Relaxed surfaces of Bi3Pd3O11 (Pn-3)

Miller indices refer to the conventional cell with roughly a = 9.4 Å. A slab's termination, or an adsorbate's site, needn't be the most stable one. Unless it was free, the lattice is the bulk crystal's, which may come from another functional.

A (100) slab (24 Bi, 88 O and 24 Pd atoms, net moment 3.9 μB), relaxed in r2SCAN with the first 78 atoms held:
136
Lattice="9.3352 0 0 0 9.3352 0 0 0 33.842" pbc="T T F"
O 6.949 0.356 11.491
O 7.054 4.312 11.491
O 0.763 6.949 11.898
O 3.905 7.054 11.898
Bi 4.668 0 12.253
Bi 0 4.668 12.253
O 5.43 2.281 12.609
O 8.573 2.387 12.609
O 2.281 5.023 13.016
O 2.387 8.979 13.016
Pd 2.334 7.001 13.123
O 2.334 2.334 13.236
Bi 5.748 5.748 13.334
Bi 8.255 8.255 13.334
O 7.964 6.039 13.625
O 6.039 7.964 13.625
O 4.312 0.763 14.534
O 0.356 3.905 14.534
O 0.356 0.763 14.64
Pd 2.334 0.87 14.587
O 7.001 0.983 14.587
Pd 5.537 2.334 14.587
Pd 8.466 2.334 14.587
O 7.001 3.685 14.587
Pd 2.334 3.798 14.587
O 4.312 3.905 14.64
O 0.983 7.001 14.587
O 3.685 7.001 14.587
O 6.039 6.039 15.549
O 7.964 7.964 15.549
Bi 8.255 5.748 15.841
Bi 5.748 8.255 15.841
O 2.334 2.334 15.938
Pd 2.334 7.001 16.051
O 2.387 5.023 16.158
O 2.281 8.979 16.158
O 8.573 2.281 16.565
O 5.43 2.387 16.565
Bi 0 0 16.921
Bi 4.668 4.668 16.921
O 3.905 6.949 17.277
O 0.763 7.054 17.277
O 7.054 0.356 17.684
O 6.949 4.312 17.684
Pd 7.001 2.334 17.791
O 7.001 7.001 17.904
Bi 3.587 1.08 18.001
Bi 1.08 3.587 18.001
O 1.372 1.372 18.293
O 3.296 3.296 18.293
O 5.023 5.43 19.202
O 8.979 8.573 19.202
O 5.651 2.334 19.255
O 8.352 2.334 19.255
O 8.979 5.43 19.308
Pd 7.001 5.537 19.255
O 2.334 5.651 19.255
Pd 0.87 7.001 19.255
Pd 3.798 7.001 19.255
O 2.334 8.352 19.255
Pd 7.001 8.466 19.255
O 5.023 8.573 19.308
O 3.296 1.372 20.217
O 1.372 3.296 20.217
Bi 1.08 1.08 20.508
Bi 3.587 3.587 20.508
O 7.001 7.001 20.606
Pd 7.001 2.334 20.719
O 6.949 0.356 20.826
O 7.054 4.312 20.826
O 0.763 6.949 21.233
O 3.905 7.054 21.233
Bi 4.668 0 21.589
Bi 0 4.668 21.589
O 5.43 2.281 21.944
O 8.573 2.387 21.944
O 2.281 5.023 22.351
O 2.387 8.979 22.351
O 8.627 2.193 7.326
Bi 9.127 9.311 7.797
O 0.892 7.29 7.954
O 7.187 4.294 8.331
O 7.024 0.377 8.382
Pd 7.095 2.397 8.5
O 7.016 7.028 8.606
O 3.174 3.088 8.714
Bi 0.858 3.527 8.704
Bi 3.456 0.878 8.785
O 1.294 1.232 8.806
O 5.054 5.449 9.725
O 2.364 5.669 9.798
O 5.625 2.41 9.915
O 8.357 2.357 9.934
Pd 7.041 5.529 9.857
Pd 0.893 7.046 9.871
O 2.397 8.358 9.95
Pd 6.952 8.44 9.93
O 8.947 8.595 9.89
O 9.016 5.459 9.961
Pd 3.823 6.962 9.969
O 5.006 8.547 9.976
Bi 3.856 3.731 10.623
O 3.31 1.354 10.841
O 1.295 3.288 10.815
O 6.967 6.98 11.272
Bi 1.187 1.204 11.447
Pd 6.984 2.341 11.41
Bi 5.855 5.872 22.395
Pd 2.317 7.009 22.432
O 2.299 2.312 22.57
O 7.978 6.021 23.001
O 5.963 7.955 23.027
Bi 8.524 8.398 23.219
O 4.348 0.791 23.881
Pd 8.49 2.294 23.873
O 7.064 3.691 23.892
Pd 2.285 3.772 23.912
O 0.338 3.879 23.866
O 3.69 7.025 23.908
O 0.957 7.078 23.927
Pd 2.373 0.861 23.985
O 7.031 1.002 24.044
Pd 5.561 2.378 23.971
O 4.28 3.928 23.952
O 0.386 0.781 24.117
O 5.961 5.9 25.036
Bi 8.123 5.546 25.057
O 7.842 7.756 25.128
Bi 5.526 8.195 25.138
O 2.349 2.36 25.236
Pd 2.428 7.064 25.342
O 2.356 5.045 25.46
O 2.52 8.962 25.511
O 5.559 2.622 25.888
Bi 4.46 4.643 26.045
O 3.959 6.861 26.516

A (110) slab (24 Bi, 88 O and 24 Pd atoms, net moment 3.5 μB), relaxed in r2SCAN with the first 52 atoms held:
136
Lattice="9.3352 0 0 0 13.202 0 0 0 27.662" pbc="T T F"
O 7.001 2.345 11.514
O 2.334 4.256 11.514
O 2.334 8.946 11.514
O 7.001 10.857 11.514
O 2.281 0.288 11.679
O 7.054 6.889 11.679
Bi 0 0 12.47
Pd 5.537 3.3 12.47
Pd 8.466 3.3 12.47
Bi 0 6.601 12.47
Pd 0.87 9.901 12.47
Pd 3.798 9.901 12.47
O 2.281 6.313 13.26
O 7.054 12.914 13.26
O 2.334 2.345 13.425
O 7.001 4.256 13.425
O 7.001 8.946 13.425
O 2.334 10.857 13.425
Pd 2.334 4.336 13.505
O 0.356 4.449 13.543
Pd 7.001 10.937 13.505
O 8.979 11.05 13.543
O 4.312 4.374 13.618
O 5.023 10.975 13.618
O 8.573 1.865 13.831
O 0.763 8.466 13.831
O 5.43 1.939 13.906
O 3.905 8.54 13.906
Bi 3.587 0 13.997
Bi 5.748 6.601 13.997
O 1.372 0 14.409
O 7.964 6.601 14.409
Pd 7.001 1.035 14.735
Pd 2.334 7.636 14.735
O 2.387 4.091 15.482
O 6.949 10.692 15.482
O 5.651 0 15.77
O 8.352 0 15.77
O 3.296 1.361 15.77
Bi 1.08 1.773 15.77
Bi 4.668 3.3 15.77
Bi 8.255 4.828 15.77
O 6.039 5.24 15.77
O 0.983 6.601 15.77
O 3.685 6.601 15.77
O 6.039 7.962 15.77
Bi 8.255 8.374 15.77
Bi 4.668 9.901 15.77
Bi 1.08 11.429 15.77
O 3.296 11.841 15.77
O 6.949 2.51 16.058
O 2.387 9.111 16.058
O 3.824 2.015 7.34
Bi 5.387 0.146 7.558
O 0.727 2.289 7.581
Bi 3.703 6.829 7.587
O 5.328 8.808 7.631
O 7.761 0.212 7.712
O 1.483 7.019 7.698
Pd 2.237 1.212 8.212
Pd 6.841 7.758 8.338
O 5.659 6.235 8.736
O 7.052 3.932 8.834
Bi 0.808 5.315 8.819
O 2.744 10.629 8.842
O 5.959 11.739 8.945
O 3.661 0.021 9.02
Bi 8.431 2.009 9.024
O 3.159 5.279 8.991
O 8.284 6.573 9.033
Bi 8.371 11.815 8.979
O 5.95 1.409 9.143
Bi 4.739 3.275 9.097
O 0.982 13.08 9.069
O 3.423 8.05 9.289
Bi 4.775 9.973 9.369
O 2.46 2.568 9.522
Bi 1.334 8.694 9.479
O 7.078 9.275 9.502
Pd 7.013 5.461 10.122
Pd 2.412 12.123 10.142
O 7.964 0.018 10.484
O 1.342 6.642 10.463
O 5.436 4.642 11.02
Bi 3.465 6.191 11.033
O 0.831 11.249 10.999
Bi 5.904 0.242 11.11
O 8.572 4.733 11.071
O 3.962 11.303 11.061
O 4.344 2.23 11.285
O 5.079 8.888 11.287
O 0.37 2.164 11.367
Pd 2.348 2.245 11.437
O 9.011 8.747 11.407
Pd 7.053 8.892 11.45
Pd 2.317 5.583 16.816
Pd 7.018 12.189 16.81
O 8.006 6.622 17.16
O 1.322 13.194 17.169
O 0.745 4.735 17.637
O 3.899 4.659 17.607
O 5.443 11.282 17.605
Bi 3.564 0.076 17.706
Bi 5.75 6.703 17.667
O 8.593 11.383 17.755
O 0.387 8.751 17.941
O 5.056 2.236 17.974
Pd 7.045 2.224 18.039
O 9.034 2.199 17.984
O 6.994 4.219 18.035
Pd 2.361 8.791 18.035
O 4.353 8.833 17.961
O 2.435 10.786 18.031
O 2.391 2.339 18.23
O 7.012 8.916 18.151
O 7.1 0.279 18.275
O 2.236 6.854 18.306
Pd 0.944 3.426 19.037
Pd 3.883 3.417 19.081
Bi 9.146 6.719 19.102
Pd 8.524 9.843 19.108
Pd 5.587 10.026 19.052
Bi 0.05 13.084 19.057
O 7.066 6.302 19.674
O 2.317 12.864 19.667
Pd 7.071 4.367 19.939
Pd 2.42 10.927 19.938
O 7.163 2.391 19.977
O 2.352 8.973 19.978
O 7.067 10.749 20.038
O 2.387 4.174 20.068
O 9.039 4.59 20.053
O 0.451 11.037 20.062
O 5.168 4.281 20.197
O 4.322 10.981 20.152
O 8.729 8.394 20.348

A (111) slab (24 Bi, 88 O and 24 Pd atoms, net moment 7.6 μB), relaxed in r2SCAN:
136
Lattice="13.202 0 0 6.601 11.4333 0 0 0 25.8778" pbc="T T F"
O 0 0 7.39
O 15.589 6.075 8.113
O 10.669 6.329 8.113
O 13.348 10.463 8.113
Pd 5.629 0.555 8.319
Pd 9.907 4.598 8.319
Pd 4.267 6.281 8.319
Bi 13.341 2.093 8.383
Bi 8.344 10.266 8.383
Bi 17.921 10.507 8.383
O 4.785 2.266 8.511
O 8.847 3.011 8.511
O 6.17 6.156 8.511
O 9.313 0.215 8.833
O 2.13 3.26 8.833
O 8.36 7.958 8.833
O 11.34 3.524 9.128
O 17.682 8.059 9.128
O 10.583 11.284 9.128
Bi 6.601 3.811 9.443
O 1.429 0.762 9.53
O 11.828 0.857 9.53
O 6.546 9.815 9.53
O 13.457 5.289 9.582
O 11.054 8.568 9.582
O 15.095 9.01 9.582
O 6.912 1.19 9.716
O 4.175 4.852 9.716
Pd 15.389 5.004 9.748
O 8.715 5.391 9.716
Pd 9.841 7.037 9.748
Pd 14.376 10.825 9.748
Bi 9.774 1.904 10.175
Bi 3.363 2.017 10.175
Bi 6.666 7.512 10.175
Bi 13.202 7.622 10.178
Pd 12.158 4.379 10.731
Pd 16.533 8.34 10.731
Pd 10.915 10.148 10.731
O 13.199 2.677 10.822
O 8.921 10.097 10.822
O 17.486 10.092 10.822
O 11.312 6.197 10.861
O 15.382 6.698 10.861
O 12.913 9.972 10.861
Bi 0 0 11.148
O 5.27 2.984 11.152
O 7.983 3.072 11.152
O 6.55 5.378 11.152
O 8.573 0.202 11.396
O 2.489 3.907 11.396
O 8.74 7.324 11.396
O 4.334 0.421 11.747
O 10.67 3.543 11.747
O 4.798 7.469 11.747
O 10.972 0.921 12.207
O 1.913 1.471 12.207
O 6.919 9.041 12.207
Bi 6.729 1.766 12.414
Bi 4.766 4.722 12.414
Bi 8.308 4.945 12.414
O 13.145 4.912 12.358
O 13.202 7.622 12.44
O 15.578 8.928 12.358
O 10.884 9.027 12.358
Pd 14.213 3.205 12.473
Pd 8.871 8.955 12.473
Pd 16.522 10.706 12.473
Pd 3.281 0.727 13.405
Pd 10.932 2.478 13.405
O 6.601 3.811 13.437
Pd 5.59 8.228 13.405
O 8.919 2.407 13.52
O 4.225 2.506 13.52
O 6.658 6.521 13.52
Bi 11.495 6.489 13.464
Bi 15.037 6.711 13.464
Bi 13.074 9.667 13.464
O 12.884 2.392 13.671
O 17.89 9.962 13.671
O 8.831 10.512 13.671
O 15.005 3.964 14.131
O 9.133 7.89 14.131
O 15.469 11.012 14.131
O 11.063 4.11 14.482
O 17.314 7.526 14.482
O 11.23 11.231 14.482
Bi 0 0 14.73
O 13.253 6.056 14.726
O 11.82 8.361 14.726
O 14.533 8.449 14.726
O 6.89 1.461 15.017
O 4.421 4.735 15.017
O 8.491 5.237 15.017
O 2.317 1.341 15.055
Pd 8.888 1.285 15.147
O 10.882 1.336 15.055
Pd 3.27 3.094 15.147
Pd 7.645 7.054 15.147
O 6.604 8.756 15.055
Bi 6.601 3.811 15.7
Bi 13.137 3.921 15.702
Bi 16.44 9.416 15.702
Bi 10.029 9.529 15.702
Pd 5.427 0.608 16.129
Pd 9.962 4.396 16.129
Pd 4.414 6.429 16.129
O 11.088 6.042 16.162
O 15.628 6.581 16.162
O 12.891 10.243 16.162
O 13.257 1.619 16.348
O 4.708 2.424 16.295
O 8.749 2.865 16.295
O 6.346 6.145 16.295
O 7.975 10.577 16.348
O 18.374 10.671 16.348
Bi 13.202 7.622 16.434
O 9.22 0.15 16.75
O 2.121 3.374 16.75
O 8.463 7.91 16.75
O 11.443 3.475 17.045
O 17.673 8.173 17.045
O 10.49 11.219 17.045
O 13.633 5.277 17.367
O 10.956 8.422 17.367
O 15.018 9.168 17.367
Bi 1.882 0.926 17.495
Bi 11.459 1.167 17.495
Bi 6.462 9.34 17.495
Pd 15.536 5.152 17.559
Pd 9.896 6.836 17.559
Pd 14.174 10.879 17.559
O 6.455 0.971 17.765
O 9.134 5.105 17.765
O 4.214 5.358 17.765
O 0 0 18.488
